Relaxed structures from a DFT study of these cases:
- a 2-atom In cluster on α-cristobalite SiO2(101) with 4.9 F per nm²
- a single In adatom on α-cristobalite SiO2(101) with 4.9 F per nm²
- a 3-atom In cluster on α-cristobalite SiO2(101) with 4.9 F per nm²
- a 4-atom In cluster on α-cristobalite SiO2(101) with 4.9 F per nm²
- a 5-atom In cluster on α-cristobalite SiO2(101) with 4.9 F per nm²
- a 6-atom In cluster on α-cristobalite SiO2(101) with 4.9 F per nm²

They can include metastable forms and reference structures, such as a clean host or a free molecule. Learned potentials proposed many of the starting structures, and made any amorphous part.

A slab (F8H8In3O56Si32, net moment 1 μB), relaxed in r2SCAN+rVV10 with the first 40 atoms held:
107
Lattice="12.8567 0 0 -2.0524 12.6918 0 0 0 26.7" pbc="T T F"
H 7.08 2.814 2
H 3.353 5.987 2
H -0.375 9.16 2
H 8.755 12.333 2
H 1.73 0.184 2.474
H 10.859 3.357 2.474
H 7.132 6.53 2.474
H 3.405 9.703 2.474
O 5.86 1.102 3.332
O 2.133 4.275 3.332
O 11.262 7.448 3.332
O 7.535 10.621 3.332
Si 6.589 2.542 3.355
Si 2.862 5.715 3.355
Si -0.866 8.888 3.355
Si 8.264 12.061 3.355
Si 2.254 0.294 3.843
O 9.267 0.518 3.774
Si 11.383 3.467 3.843
O 5.539 3.691 3.774
Si 7.656 6.64 3.843
O 1.812 6.864 3.774
Si 3.929 9.813 3.843
O 10.941 10.037 3.774
O 0 2.816 3.898
O 9.129 5.989 3.898
O 5.402 9.162 3.898
O 1.675 12.335 3.898
Si 5.232 0.017 4.345
O 2.383 1.84 4.29
Si 1.505 3.19 4.345
O 11.512 5.013 4.29
Si 10.634 6.363 4.345
O 7.785 8.186 4.29
Si 6.907 9.536 4.345
O 4.058 11.359 4.29
O 7.806 2.578 4.414
O 4.078 5.75 4.414
O 0.351 8.923 4.414
O 9.48 12.096 4.414
Si 9.104 1.719 4.846
Si 5.376 4.892 4.845
Si 1.649 8.065 4.845
Si 10.778 11.238 4.845
O 10.408 2.674 4.865
O 6.68 5.846 4.865
O 2.953 9.019 4.865
O -0.774 12.191 4.865
O 5.261 0.645 5.834
O 1.538 3.823 5.832
O 10.664 6.99 5.833
O 6.931 10.163 5.835
O 8.91 1.126 6.332
O 5.172 4.298 6.331
O 1.447 7.47 6.33
O 10.573 10.648 6.331
Si 4.704 0.362 7.321
O 0.249 2.089 7.289
Si 0.978 3.532 7.315
O 9.359 5.276 7.307
Si 10.103 6.71 7.319
O 5.637 8.448 7.316
Si 6.382 9.882 7.326
O 1.919 11.614 7.311
O 3.655 1.515 7.732
O -0.074 4.681 7.733
O 9.055 7.862 7.73
O 5.335 11.036 7.744
Si 9.513 1.28 7.826
Si 5.779 4.445 7.823
Si 2.052 7.615 7.823
Si -1.671 10.786 7.822
O 10.987 0.628 7.897
O 7.25 3.786 7.892
O 3.524 6.957 7.893
O -0.197 10.132 7.876
O 9.656 2.835 8.239
O 5.921 5.997 8.244
O 2.195 9.166 8.248
O -1.529 12.339 8.248
Si 12.499 0.989 8.3
Si 8.758 4.165 8.306
Si 5.032 7.334 8.31
Si 1.307 10.505 8.305
O 5.914 0.4 8.385
O 2.187 3.57 8.383
O 11.316 6.739 8.384
O 7.597 9.914 8.386
O 8.514 0.511 8.823
Si 3.493 2.722 8.794
O 4.793 3.667 8.829
Si -0.236 5.89 8.792
O 1.067 6.832 8.827
Si 8.9 9.066 8.798
O 10.217 9.986 8.824
Si 5.171 12.249 8.797
F 12.588 1.612 9.748
F 8.795 4.744 9.767
F 5.069 7.904 9.775
F 1.339 11.079 9.768
F 3.285 2.137 10.232
F -0.439 5.302 10.231
F 8.698 8.451 10.228
F 4.956 11.673 10.241
In 10.264 1.105 12.085
In 10.433 11.769 12.168
In 7.69 10.985 12.51

A slab (F8H8In3O56Si32, net moment 1 μB), relaxed in r2SCAN+rVV10 with the first 40 atoms held:
107
Lattice="12.8567 0 0 -2.0524 12.6918 0 0 0 26.7" pbc="T T F"
H 7.08 2.814 2
H 3.353 5.987 2
H -0.375 9.16 2
H 8.755 12.333 2
H 1.73 0.184 2.474
H 10.859 3.357 2.474
H 7.132 6.53 2.474
H 3.405 9.703 2.474
O 5.86 1.102 3.332
O 2.133 4.275 3.332
O 11.262 7.448 3.332
O 7.535 10.621 3.332
Si 6.589 2.542 3.355
Si 2.862 5.715 3.355
Si -0.866 8.888 3.355
Si 8.264 12.061 3.355
Si 2.254 0.294 3.843
O 9.267 0.518 3.774
Si 11.383 3.467 3.843
O 5.539 3.691 3.774
Si 7.656 6.64 3.843
O 1.812 6.864 3.774
Si 3.929 9.813 3.843
O 10.941 10.037 3.774
O 0 2.816 3.898
O 9.129 5.989 3.898
O 5.402 9.162 3.898
O 1.675 12.335 3.898
Si 5.232 0.017 4.345
O 2.383 1.84 4.29
Si 1.505 3.19 4.345
O 11.512 5.013 4.29
Si 10.634 6.363 4.345
O 7.785 8.186 4.29
Si 6.907 9.536 4.345
O 4.058 11.359 4.29
O 7.806 2.578 4.414
O 4.078 5.75 4.414
O 0.351 8.923 4.414
O 9.48 12.096 4.414
Si 9.105 1.719 4.846
Si 5.376 4.892 4.846
Si 1.649 8.065 4.845
Si 10.778 11.238 4.845
O 10.408 2.675 4.864
O 6.68 5.846 4.865
O 2.953 9.019 4.865
O -0.775 12.192 4.865
O 5.26 0.643 5.835
O 1.537 3.82 5.833
O 10.66 6.993 5.834
O 6.934 10.164 5.833
O 8.918 1.125 6.33
O 5.172 4.3 6.331
O 1.445 7.47 6.329
O 10.573 10.641 6.328
Si 4.694 0.364 7.319
O 0.235 2.106 7.309
Si 0.976 3.543 7.319
O 9.353 5.286 7.312
Si 10.099 6.718 7.321
O 5.639 8.447 7.311
Si 6.374 9.886 7.32
O 1.893 11.624 7.304
O 3.652 1.525 7.727
O -0.069 4.7 7.728
O 9.059 7.878 7.736
O 5.316 11.034 7.726
Si 9.509 1.282 7.83
Si 5.777 4.448 7.824
Si 2.052 7.623 7.82
Si -1.676 10.79 7.819
O 10.984 0.629 7.917
O 7.247 3.79 7.894
O 3.522 6.963 7.893
O -0.208 10.125 7.889
O 9.651 2.839 8.232
O 5.919 6.001 8.245
O 2.196 9.177 8.237
O -1.522 12.346 8.228
Si 12.499 0.99 8.306
Si 8.754 4.169 8.309
Si 5.031 7.338 8.308
Si 1.299 10.509 8.303
O 5.897 0.388 8.392
O 2.184 3.577 8.387
O 11.314 6.75 8.384
O 7.584 9.927 8.386
O 8.506 0.496 8.807
Si 3.491 2.728 8.794
O 4.79 3.673 8.832
Si -0.235 5.905 8.79
O 1.064 6.85 8.829
Si 8.891 9.083 8.801
O 10.197 10.02 8.832
Si 5.16 12.24 8.789
F 12.599 1.568 9.773
F 8.794 4.759 9.767
F 5.067 7.912 9.77
F 1.337 11.082 9.765
F 3.283 2.137 10.229
F -0.435 5.314 10.229
F 8.686 8.488 10.235
F 4.963 11.641 10.225
In 8.5 12.436 11.888
In 10.662 2.76 12.242
In 8.311 1.262 12.91

A slab (F8H8In3O56Si32, net moment 1 μB), relaxed in r2SCAN+rVV10 with the first 40 atoms held:
107
Lattice="12.8567 0 0 -2.0524 12.6918 0 0 0 26.7" pbc="T T F"
H 7.08 2.814 2
H 3.353 5.987 2
H -0.375 9.16 2
H 8.755 12.333 2
H 1.73 0.184 2.474
H 10.859 3.357 2.474
H 7.132 6.53 2.474
H 3.405 9.703 2.474
O 5.86 1.102 3.332
O 2.133 4.275 3.332
O 11.262 7.448 3.332
O 7.535 10.621 3.332
Si 6.589 2.542 3.355
Si 2.862 5.715 3.355
Si -0.866 8.888 3.355
Si 8.264 12.061 3.355
Si 2.254 0.294 3.843
O 9.267 0.518 3.774
Si 11.383 3.467 3.843
O 5.539 3.691 3.774
Si 7.656 6.64 3.843
O 1.812 6.864 3.774
Si 3.929 9.813 3.843
O 10.941 10.037 3.774
O 0 2.816 3.898
O 9.129 5.989 3.898
O 5.402 9.162 3.898
O 1.675 12.335 3.898
Si 5.232 0.017 4.345
O 2.383 1.84 4.29
Si 1.505 3.19 4.345
O 11.512 5.013 4.29
Si 10.634 6.363 4.345
O 7.785 8.186 4.29
Si 6.907 9.536 4.345
O 4.058 11.359 4.29
O 7.806 2.578 4.414
O 4.078 5.75 4.414
O 0.351 8.923 4.414
O 9.48 12.096 4.414
Si 9.103 1.719 4.845
Si 5.378 4.893 4.845
Si 1.649 8.065 4.846
Si 10.778 11.238 4.844
O 10.407 2.673 4.865
O 6.68 5.848 4.863
O 2.953 9.02 4.865
O -0.775 12.192 4.865
O 5.259 0.643 5.834
O 1.533 3.814 5.836
O 10.664 6.99 5.834
O 6.934 10.167 5.833
O 8.898 1.122 6.328
O 5.19 4.298 6.329
O 1.445 7.474 6.332
O 10.574 10.644 6.329
Si 4.693 0.362 7.318
O 0.206 2.106 7.299
Si 0.961 3.535 7.318
O 9.359 5.279 7.315
Si 10.103 6.714 7.321
O 5.621 8.456 7.299
Si 6.368 9.889 7.318
O 1.903 11.617 7.304
O 3.636 1.511 7.722
O -0.078 4.7 7.725
O 9.06 7.874 7.728
O 5.327 11.05 7.731
Si 9.499 1.272 7.821
Si 5.779 4.457 7.828
Si 2.047 7.622 7.826
Si -1.681 10.799 7.822
O 10.966 0.605 7.897
O 7.251 3.802 7.921
O 3.517 6.965 7.898
O -0.213 10.137 7.9
O 9.653 2.826 8.231
O 5.92 6.014 8.231
O 2.186 9.175 8.247
O -1.537 12.353 8.237
Si 12.474 0.992 8.302
Si 8.767 4.163 8.313
Si 5.026 7.346 8.305
Si 1.298 10.512 8.307
O 5.899 0.4 8.389
O 2.161 3.552 8.395
O 11.311 6.75 8.389
O 7.577 9.917 8.386
O 8.511 0.503 8.83
Si 3.481 2.718 8.785
O 4.773 3.667 8.8
Si -0.239 5.9 8.793
O 1.059 6.846 8.831
Si 8.889 9.078 8.79
O 10.185 10.029 8.829
Si 5.158 12.251 8.799
F 12.518 1.569 9.763
F 8.863 4.733 9.78
F 5.075 7.952 9.757
F 1.34 11.093 9.767
F 3.299 2.12 10.225
F -0.444 5.307 10.229
F 8.693 8.487 10.229
F 4.958 11.654 10.232
In 6.548 3.038 11.914
In 6.87 6.042 12.326
In 4.341 4.778 12.694

A slab (F8H8In3O56Si32, net moment 1 μB), relaxed in r2SCAN+rVV10 with the first 40 atoms held:
107
Lattice="12.8567 0 0 -2.0524 12.6918 0 0 0 26.7" pbc="T T F"
H 7.08 2.814 2
H 3.353 5.987 2
H -0.375 9.16 2
H 8.755 12.333 2
H 1.73 0.184 2.474
H 10.859 3.357 2.474
H 7.132 6.53 2.474
H 3.405 9.703 2.474
O 5.86 1.102 3.332
O 2.133 4.275 3.332
O 11.262 7.448 3.332
O 7.535 10.621 3.332
Si 6.589 2.542 3.355
Si 2.862 5.715 3.355
Si -0.866 8.888 3.355
Si 8.264 12.061 3.355
Si 2.254 0.294 3.843
O 9.267 0.518 3.774
Si 11.383 3.467 3.843
O 5.539 3.691 3.774
Si 7.656 6.64 3.843
O 1.812 6.864 3.774
Si 3.929 9.813 3.843
O 10.941 10.037 3.774
O 0 2.816 3.898
O 9.129 5.989 3.898
O 5.402 9.162 3.898
O 1.675 12.335 3.898
Si 5.232 0.017 4.345
O 2.383 1.84 4.29
Si 1.505 3.19 4.345
O 11.512 5.013 4.29
Si 10.634 6.363 4.345
O 7.785 8.186 4.29
Si 6.907 9.536 4.345
O 4.058 11.359 4.29
O 7.806 2.578 4.414
O 4.078 5.75 4.414
O 0.351 8.923 4.414
O 9.48 12.096 4.414
Si 9.103 1.719 4.846
Si 5.376 4.892 4.845
Si 1.649 8.064 4.845
Si 10.78 11.239 4.845
O 10.407 2.673 4.865
O 6.68 5.846 4.865
O 2.953 9.018 4.865
O -0.774 12.195 4.863
O 5.264 0.647 5.833
O 1.533 3.822 5.833
O 10.657 6.99 5.835
O 6.934 10.159 5.837
O 8.898 1.127 6.332
O 5.171 4.297 6.329
O 1.444 7.466 6.328
O 10.596 10.644 6.329
Si 4.705 0.368 7.319
O 0.222 2.112 7.299
Si 0.97 3.544 7.318
O 9.363 5.268 7.308
Si 10.098 6.707 7.321
O 5.616 8.448 7.304
Si 6.366 9.879 7.32
O 1.914 11.624 7.307
O 3.66 1.525 7.729
O -0.069 4.706 7.733
O 9.038 7.85 7.734
O 5.326 11.042 7.729
Si 9.505 1.274 7.824
Si 5.775 4.448 7.821
Si 2.049 7.618 7.819
Si -1.666 10.803 7.826
O 10.976 0.617 7.89
O 7.245 3.788 7.894
O 3.515 6.948 7.893
O -0.194 10.148 7.917
O 9.644 2.826 8.247
O 5.921 6.002 8.237
O 2.207 9.173 8.225
O -1.529 12.361 8.227
Si 12.484 0.999 8.304
Si 8.755 4.162 8.307
Si 5.022 7.333 8.303
Si 1.322 10.511 8.31
O 5.915 0.405 8.386
O 2.181 3.573 8.384
O 11.307 6.749 8.387
O 7.57 9.899 8.394
O 8.52 0.496 8.831
Si 3.489 2.728 8.792
O 4.787 3.677 8.831
Si -0.239 5.908 8.8
O 1.061 6.853 8.832
Si 8.89 9.068 8.785
O 10.187 10.008 8.797
Si 5.167 12.245 8.795
F 12.527 1.607 9.753
F 8.792 4.742 9.768
F 5.065 7.907 9.766
F 1.422 11.082 9.774
F 3.287 2.14 10.232
F -0.441 5.312 10.234
F 8.713 8.486 10.235
F 4.959 11.655 10.231
In -1.163 9.421 11.983
In 9.372 11.308 12.434
In -0.807 12.284 12.454

A slab (F8H8In3O56Si32, net moment 3 μB), relaxed in r2SCAN+rVV10 with the first 40 atoms held:
107
Lattice="12.8567 0 0 -2.0524 12.6918 0 0 0 26.7" pbc="T T F"
H 7.08 2.814 2
H 3.353 5.987 2
H -0.375 9.16 2
H 8.755 12.333 2
H 1.73 0.184 2.474
H 10.859 3.357 2.474
H 7.132 6.53 2.474
H 3.405 9.703 2.474
O 5.86 1.102 3.332
O 2.133 4.275 3.332
O 11.262 7.448 3.332
O 7.535 10.621 3.332
Si 6.589 2.542 3.355
Si 2.862 5.715 3.355
Si -0.866 8.888 3.355
Si 8.264 12.061 3.355
Si 2.254 0.294 3.843
O 9.267 0.518 3.774
Si 11.383 3.467 3.843
O 5.539 3.691 3.774
Si 7.656 6.64 3.843
O 1.812 6.864 3.774
Si 3.929 9.813 3.843
O 10.941 10.037 3.774
O 0 2.816 3.898
O 9.129 5.989 3.898
O 5.402 9.162 3.898
O 1.675 12.335 3.898
Si 5.232 0.017 4.345
O 2.383 1.84 4.29
Si 1.505 3.19 4.345
O 11.512 5.013 4.29
Si 10.634 6.363 4.345
O 7.785 8.186 4.29
Si 6.907 9.536 4.345
O 4.058 11.359 4.29
O 7.806 2.578 4.414
O 4.078 5.75 4.414
O 0.351 8.923 4.414
O 9.48 12.096 4.414
Si 9.104 1.718 4.847
Si 5.376 4.891 4.846
Si 1.649 8.064 4.845
Si 10.778 11.238 4.846
O 10.407 2.674 4.866
O 6.68 5.847 4.867
O 2.953 9.02 4.867
O -0.774 12.192 4.866
O 5.264 0.649 5.832
O 1.536 3.821 5.833
O 10.662 6.994 5.833
O 6.941 10.168 5.832
O 8.902 1.126 6.334
O 5.174 4.298 6.332
O 1.448 7.47 6.331
O 10.577 10.648 6.332
Si 4.714 0.377 7.324
O 0.252 2.099 7.313
Si 0.984 3.54 7.322
O 9.373 5.274 7.316
Si 10.11 6.712 7.323
O 5.641 8.458 7.316
Si 6.386 9.892 7.32
O 1.926 11.631 7.324
O 3.668 1.533 7.734
O -0.064 4.696 7.734
O 9.055 7.859 7.741
O 5.344 11.052 7.731
Si 9.518 1.279 7.824
Si 5.788 4.452 7.821
Si 2.06 7.622 7.82
Si -1.661 10.794 7.821
O 10.99 0.624 7.884
O 7.257 3.789 7.888
O 3.531 6.96 7.888
O -0.188 10.139 7.878
O 9.659 2.831 8.245
O 5.935 6.007 8.233
O 2.21 9.176 8.235
O -1.525 12.345 8.249
Si 12.497 0.992 8.314
Si 8.764 4.164 8.31
Si 5.038 7.338 8.303
Si 1.317 10.511 8.308
O 5.931 0.422 8.382
O 2.199 3.588 8.383
O 11.326 6.754 8.381
O 7.602 9.928 8.381
O 8.534 0.505 8.838
Si 3.502 2.739 8.797
O 4.804 3.683 8.836
Si -0.226 5.904 8.794
O 1.076 6.848 8.832
Si 8.907 9.078 8.789
O 10.226 9.991 8.823
Si 5.178 12.257 8.794
F 12.547 1.591 9.767
F 8.796 4.737 9.774
F 5.078 7.908 9.77
F 1.35 11.07 9.777
F 3.294 2.149 10.233
F -0.435 5.319 10.232
F 8.686 8.5 10.235
F 4.958 11.659 10.227
In 8.573 11.819 11.712
In 6.658 9.244 12.871
In 7.082 11.838 14.171

A slab (F8H8In3O56Si32, net moment 3 μB), relaxed in r2SCAN+rVV10 with the first 40 atoms held:
107
Lattice="12.8567 0 0 -2.0524 12.6918 0 0 0 26.7" pbc="T T F"
H 7.08 2.814 2
H 3.353 5.987 2
H -0.375 9.16 2
H 8.755 12.333 2
H 1.73 0.184 2.474
H 10.859 3.357 2.474
H 7.132 6.53 2.474
H 3.405 9.703 2.474
O 5.86 1.102 3.332
O 2.133 4.275 3.332
O 11.262 7.448 3.332
O 7.535 10.621 3.332
Si 6.589 2.542 3.355
Si 2.862 5.715 3.355
Si -0.866 8.888 3.355
Si 8.264 12.061 3.355
Si 2.254 0.294 3.843
O 9.267 0.518 3.774
Si 11.383 3.467 3.843
O 5.539 3.691 3.774
Si 7.656 6.64 3.843
O 1.812 6.864 3.774
Si 3.929 9.813 3.843
O 10.941 10.037 3.774
O 0 2.816 3.898
O 9.129 5.989 3.898
O 5.402 9.162 3.898
O 1.675 12.335 3.898
Si 5.232 0.017 4.345
O 2.383 1.84 4.29
Si 1.505 3.19 4.345
O 11.512 5.013 4.29
Si 10.634 6.363 4.345
O 7.785 8.186 4.29
Si 6.907 9.536 4.345
O 4.058 11.359 4.29
O 7.806 2.578 4.414
O 4.078 5.75 4.414
O 0.351 8.923 4.414
O 9.48 12.096 4.414
Si 9.104 1.718 4.846
Si 5.376 4.891 4.846
Si 1.649 8.064 4.846
Si 10.778 11.237 4.845
O 10.408 2.674 4.866
O 6.68 5.847 4.866
O 2.953 9.019 4.867
O -0.775 12.193 4.867
O 5.263 0.645 5.833
O 1.541 3.825 5.831
O 10.664 6.999 5.831
O 6.934 10.165 5.833
O 8.909 1.123 6.332
O 5.175 4.298 6.332
O 1.446 7.47 6.332
O 10.575 10.645 6.331
Si 4.708 0.376 7.324
O 0.241 2.112 7.304
Si 0.984 3.548 7.318
O 9.358 5.296 7.313
Si 10.105 6.728 7.319
O 5.639 8.463 7.329
Si 6.38 9.899 7.325
O 1.912 11.633 7.328
O 3.664 1.539 7.724
O -0.065 4.703 7.729
O 9.066 7.89 7.729
O 5.334 11.056 7.733
Si 9.514 1.287 7.824
Si 5.784 4.455 7.824
Si 2.058 7.626 7.822
Si -1.667 10.8 7.819
O 10.986 0.627 7.904
O 7.253 3.792 7.896
O 3.527 6.964 7.89
O -0.199 10.136 7.887
O 9.664 2.847 8.217
O 5.931 6.01 8.234
O 2.203 9.18 8.236
O -1.517 12.356 8.229
Si 12.5 0.997 8.298
Si 8.763 4.175 8.304
Si 5.035 7.341 8.313
Si 1.307 10.512 8.312
O 5.92 0.421 8.387
O 2.19 3.583 8.389
O 11.322 6.763 8.378
O 7.598 9.944 8.383
O 8.527 0.513 8.828
Si 3.5 2.737 8.795
O 4.798 3.685 8.837
Si -0.231 5.912 8.786
O 1.073 6.851 8.835
Si 8.901 9.093 8.795
O 10.204 10.035 8.836
Si 5.173 12.263 8.796
F 12.569 1.576 9.764
F 8.81 4.748 9.768
F 5.067 7.9 9.782
F 1.337 11.072 9.781
F 3.296 2.131 10.225
F -0.452 5.318 10.223
F 8.691 8.501 10.23
F 4.966 11.674 10.232
In 10.183 2.124 12.096
In 0.567 3.171 12.694
In 11.46 2.317 14.68

A slab (F8H8In3O56Si32, net moment 1 μB), relaxed in r2SCAN+rVV10 with the first 40 atoms held:
107
Lattice="12.8567 0 0 -2.0524 12.6918 0 0 0 26.7" pbc="T T F"
H 7.08 2.814 2
H 3.353 5.987 2
H -0.375 9.16 2
H 8.755 12.333 2
H 1.73 0.184 2.474
H 10.859 3.357 2.474
H 7.132 6.53 2.474
H 3.405 9.703 2.474
O 5.86 1.102 3.332
O 2.133 4.275 3.332
O 11.262 7.448 3.332
O 7.535 10.621 3.332
Si 6.589 2.542 3.355
Si 2.862 5.715 3.355
Si -0.866 8.888 3.355
Si 8.264 12.061 3.355
Si 2.254 0.294 3.843
O 9.267 0.518 3.774
Si 11.383 3.467 3.843
O 5.539 3.691 3.774
Si 7.656 6.64 3.843
O 1.812 6.864 3.774
Si 3.929 9.813 3.843
O 10.941 10.037 3.774
O 0 2.816 3.898
O 9.129 5.989 3.898
O 5.402 9.162 3.898
O 1.675 12.335 3.898
Si 5.232 0.017 4.345
O 2.383 1.84 4.29
Si 1.505 3.19 4.345
O 11.512 5.013 4.29
Si 10.634 6.363 4.345
O 7.785 8.186 4.29
Si 6.907 9.536 4.345
O 4.058 11.359 4.29
O 7.806 2.578 4.414
O 4.078 5.75 4.414
O 0.351 8.923 4.414
O 9.48 12.096 4.414
Si 9.105 1.719 4.846
Si 5.376 4.892 4.846
Si 1.649 8.065 4.845
Si 10.778 11.238 4.846
O 10.408 2.675 4.866
O 6.68 5.846 4.866
O 2.953 9.019 4.866
O -0.774 12.192 4.866
O 5.261 0.645 5.834
O 1.538 3.824 5.832
O 10.665 6.991 5.834
O 6.933 10.162 5.835
O 8.909 1.126 6.332
O 5.172 4.298 6.331
O 1.447 7.47 6.331
O 10.573 10.647 6.331
Si 4.7 0.361 7.319
O 0.242 2.09 7.283
Si 0.974 3.531 7.314
O 9.353 5.275 7.302
Si 10.099 6.709 7.319
O 5.631 8.447 7.312
Si 6.378 9.881 7.325
O 1.912 11.614 7.305
O 3.651 1.515 7.73
O -0.077 4.681 7.73
O 9.052 7.863 7.728
O 5.332 11.037 7.74
Si 9.508 1.281 7.828
Si 5.775 4.445 7.825
Si 2.048 7.616 7.825
Si -1.675 10.787 7.823
O 10.982 0.628 7.904
O 7.245 3.785 7.898
O 3.519 6.957 7.899
O -0.202 10.132 7.883
O 9.652 2.836 8.24
O 5.918 5.998 8.245
O 2.192 9.168 8.249
O -1.532 12.341 8.248
Si 12.496 0.991 8.298
Si 8.754 4.167 8.306
Si 5.029 7.335 8.31
Si 1.305 10.507 8.305
O 5.907 0.396 8.387
O 2.18 3.566 8.385
O 11.309 6.735 8.386
O 7.59 9.911 8.388
O 8.507 0.512 8.823
Si 3.488 2.72 8.794
O 4.786 3.668 8.829
Si -0.239 5.888 8.792
O 1.06 6.835 8.826
Si 8.896 9.065 8.798
O 10.21 9.99 8.825
Si 5.166 12.247 8.796
F 12.592 1.616 9.746
F 8.798 4.75 9.766
F 5.071 7.91 9.773
F 1.341 11.087 9.766
F 3.282 2.132 10.231
F -0.44 5.297 10.23
F 8.697 8.452 10.228
F 4.955 11.666 10.239
In 10.272 1.159 12.077
In 10.47 11.774 12.129
In 7.714 11.052 12.532

A slab (F8H8In3O56Si32, net moment 3 μB), relaxed in r2SCAN+rVV10 with the first 40 atoms held:
107
Lattice="12.8567 0 0 -2.0524 12.6918 0 0 0 26.7" pbc="T T F"
H 7.08 2.814 2
H 3.353 5.987 2
H -0.375 9.16 2
H 8.755 12.333 2
H 1.73 0.184 2.474
H 10.859 3.357 2.474
H 7.132 6.53 2.474
H 3.405 9.703 2.474
O 5.86 1.102 3.332
O 2.133 4.275 3.332
O 11.262 7.448 3.332
O 7.535 10.621 3.332
Si 6.589 2.542 3.355
Si 2.862 5.715 3.355
Si -0.866 8.888 3.355
Si 8.264 12.061 3.355
Si 2.254 0.294 3.843
O 9.267 0.518 3.774
Si 11.383 3.467 3.843
O 5.539 3.691 3.774
Si 7.656 6.64 3.843
O 1.812 6.864 3.774
Si 3.929 9.813 3.843
O 10.941 10.037 3.774
O 0 2.816 3.898
O 9.129 5.989 3.898
O 5.402 9.162 3.898
O 1.675 12.335 3.898
Si 5.232 0.017 4.345
O 2.383 1.84 4.29
Si 1.505 3.19 4.345
O 11.512 5.013 4.29
Si 10.634 6.363 4.345
O 7.785 8.186 4.29
Si 6.907 9.536 4.345
O 4.058 11.359 4.29
O 7.806 2.578 4.414
O 4.078 5.75 4.414
O 0.351 8.923 4.414
O 9.48 12.096 4.414
Si 9.104 1.719 4.845
Si 5.376 4.892 4.846
Si 1.649 8.065 4.845
Si 10.778 11.238 4.846
O 10.408 2.674 4.866
O 6.68 5.846 4.866
O 2.953 9.02 4.865
O -0.775 12.193 4.865
O 5.261 0.648 5.833
O 1.535 3.817 5.835
O 10.658 6.99 5.835
O 6.942 10.165 5.832
O 8.905 1.128 6.332
O 5.175 4.299 6.332
O 1.448 7.471 6.33
O 10.575 10.647 6.332
Si 4.697 0.371 7.318
O 0.228 2.11 7.318
Si 0.974 3.545 7.322
O 9.359 5.283 7.325
Si 10.1 6.72 7.324
O 5.637 8.451 7.308
Si 6.378 9.888 7.317
O 1.897 11.631 7.305
O 3.656 1.533 7.727
O -0.068 4.707 7.728
O 9.054 7.877 7.734
O 5.325 11.044 7.711
Si 9.503 1.279 7.827
Si 5.778 4.452 7.826
Si 2.056 7.629 7.82
Si -1.676 10.794 7.825
O 10.976 0.623 7.907
O 7.247 3.791 7.901
O 3.524 6.966 7.894
O -0.205 10.135 7.894
O 9.648 2.833 8.246
O 5.924 6.006 8.241
O 2.2 9.184 8.232
O -1.531 12.349 8.241
Si 12.488 0.992 8.311
Si 8.755 4.168 8.317
Si 5.034 7.342 8.307
Si 1.303 10.515 8.304
O 5.905 0.399 8.387
O 2.183 3.579 8.39
O 11.316 6.758 8.385
O 7.584 9.928 8.388
O 8.512 0.495 8.822
Si 3.492 2.733 8.796
O 4.789 3.681 8.834
Si -0.232 5.914 8.79
O 1.067 6.859 8.83
Si 8.891 9.081 8.802
O 10.199 10.014 8.83
Si 5.16 12.24 8.784
F 12.548 1.572 9.777
F 8.799 4.74 9.783
F 5.076 7.918 9.769
F 1.349 11.088 9.767
F 3.286 2.138 10.23
F -0.432 5.324 10.228
F 8.684 8.479 10.233
F 4.959 11.628 10.213
In 8.267 12.288 11.733
In 10.697 2.984 12.366
In 8.385 1.308 13.031

A slab (F8H8In3O56Si32, net moment 3 μB), relaxed in r2SCAN+rVV10 with the first 40 atoms held:
107
Lattice="12.8567 0 0 -2.0524 12.6918 0 0 0 26.7" pbc="T T F"
H 7.08 2.814 2
H 3.353 5.987 2
H -0.375 9.16 2
H 8.755 12.333 2
H 1.73 0.184 2.474
H 10.859 3.357 2.474
H 7.132 6.53 2.474
H 3.405 9.703 2.474
O 5.86 1.102 3.332
O 2.133 4.275 3.332
O 11.262 7.448 3.332
O 7.535 10.621 3.332
Si 6.589 2.542 3.355
Si 2.862 5.715 3.355
Si -0.866 8.888 3.355
Si 8.264 12.061 3.355
Si 2.254 0.294 3.843
O 9.267 0.518 3.774
Si 11.383 3.467 3.843
O 5.539 3.691 3.774
Si 7.656 6.64 3.843
O 1.812 6.864 3.774
Si 3.929 9.813 3.843
O 10.941 10.037 3.774
O 0 2.816 3.898
O 9.129 5.989 3.898
O 5.402 9.162 3.898
O 1.675 12.335 3.898
Si 5.232 0.017 4.345
O 2.383 1.84 4.29
Si 1.505 3.19 4.345
O 11.512 5.013 4.29
Si 10.634 6.363 4.345
O 7.785 8.186 4.29
Si 6.907 9.536 4.345
O 4.058 11.359 4.29
O 7.806 2.578 4.414
O 4.078 5.75 4.414
O 0.351 8.923 4.414
O 9.48 12.096 4.414
Si 9.104 1.718 4.847
Si 5.376 4.891 4.846
Si 1.649 8.064 4.846
Si 10.779 11.239 4.844
O 10.408 2.673 4.866
O 6.68 5.847 4.866
O 2.953 9.019 4.866
O -0.774 12.192 4.866
O 5.264 0.647 5.833
O 1.533 3.822 5.832
O 10.667 6.994 5.832
O 6.936 10.168 5.832
O 8.904 1.125 6.332
O 5.175 4.296 6.33
O 1.447 7.471 6.332
O 10.578 10.647 6.332
Si 4.715 0.375 7.325
O 0.248 2.108 7.318
Si 0.983 3.548 7.324
O 9.371 5.281 7.316
Si 10.115 6.714 7.321
O 5.643 8.459 7.322
Si 6.383 9.894 7.322
O 1.927 11.628 7.323
O 3.668 1.531 7.734
O -0.065 4.701 7.739
O 9.064 7.87 7.726
O 5.343 11.053 7.738
Si 9.517 1.279 7.823
Si 5.788 4.45 7.819
Si 2.061 7.619 7.821
Si -1.66 10.801 7.817
O 10.988 0.622 7.884
O 7.258 3.789 7.885
O 3.533 6.961 7.882
O -0.189 10.145 7.882
O 9.662 2.834 8.236
O 5.936 6.005 8.23
O 2.208 9.173 8.238
O -1.524 12.351 8.245
Si 12.494 0.997 8.31
Si 8.766 4.165 8.307
Si 5.039 7.337 8.307
Si 1.32 10.51 8.311
O 5.93 0.418 8.385
O 2.201 3.588 8.381
O 11.327 6.757 8.383
O 7.603 9.93 8.378
O 8.534 0.51 8.837
Si 3.503 2.737 8.796
O 4.805 3.68 8.835
Si -0.226 5.908 8.803
O 1.085 6.838 8.833
Si 8.904 9.078 8.783
O 10.215 10.011 8.825
Si 5.18 12.259 8.801
F 12.537 1.579 9.771
F 8.799 4.734 9.772
F 5.074 7.897 9.775
F 1.362 11.081 9.776
F 3.292 2.15 10.232
F -0.438 5.312 10.236
F 8.708 8.492 10.227
F 4.967 11.67 10.237
In -0.908 9.143 11.726
In 9.483 11.537 11.88
In -1.424 10.944 13.944
